Relaxed crystal structures

SrRh3As2 (C2/m), relaxed in r2SCAN:
{"group": "C2/m", "cell": {"a": 16.432, "b": 4.018, "c": 10.009, "beta": 107.32}, "sites": [["Sr", "2a", 0, 0, 0], ["Sr", "4i", 0.1583, 0, 0.7], ["Rh", "2d", 0, 0.5, 0.5], ["Rh", "4i", 0.0433, 0, 0.3289], ["Rh", "4i", 0.2181, 0, 0.3974], ["Rh", "4i", 0.3197, 0, 0.0357], ["Rh", "4i", 0.3714, 0, 0.7876], ["As", "4i", 0.1953, 0, 0.129], ["As", "4i", 0.3615, 0, 0.5459], ["As", "4i", 0.4637, 0, 0.2233]]}

Li3ScAs2 (P-3m1), relaxed in r2SCAN:
{"group": "P-3m1", "cell": {"a": 4.129, "c": 6.498}, "sites": [["Li", "1a", 0, 0, 0], ["Li", "2d", "1/3", "2/3", 0.1567], ["Sc", "1b", 0, 0, 0.5], ["As", "2d", "1/3", "2/3", 0.7393]]}

NaTc3As2 (P6/mmm), relaxed in r2SCAN:
{"group": "P6/mmm", "cell": {"a": 5.603, "c": 3.902}, "sites": [["Na", "1a", 0, 0, 0], ["Tc", "3g", 0.5, 0, 0.5], ["As", "2c", "1/3", "2/3", 0]]}

Sc3As2S (P-3m1), relaxed in r2SCAN:
{"group": "P-3m1", "cell": {"a": 3.813, "c": 9.343}, "sites": [["S", "1a", 0, 0, 0], ["Sc", "2d", "1/3", "2/3", 0.1656], ["As", "2d", "1/3", "2/3", 0.6707], ["Sc", "1b", 0, 0, 0.5]]}

Y3As2Te (Immm), relaxed in r2SCAN:
{"group": "Immm", "cell": {"a": 4.176, "b": 5.95, "c": 12.643}, "sites": [["Y", "2a", 0, 0, 0], ["Y", "4i", 0, 0, 0.3167], ["As", "4j", 0.5, 0, 0.1628], ["Te", "2d", 0.5, 0, 0.5]]}

Sc3GeAs2 (Immm), relaxed in r2SCAN:
{"group": "Immm", "cell": {"a": 3.805, "b": 5.499, "c": 11.851}, "sites": [["Sc", "2a", 0, 0, 0], ["Sc", "4i", 0, 0, 0.3283], ["As", "4j", 0.5, 0, 0.1658], ["Ge", "2d", 0.5, 0, 0.5]]}

SrRh3As2 (Imma), relaxed in r2SCAN:
{"group": "Imma", "cell": {"a": 7.26, "b": 10.144, "c": 5.793}, "sites": [["Sr", "4e", 0, 0.25, 0.2319], ["Rh", "4d", 0.25, 0.25, 0.75], ["Rh", "8f", 0.2159, 0, 0], ["As", "8h", 0, 0.0841, 0.7112]]}
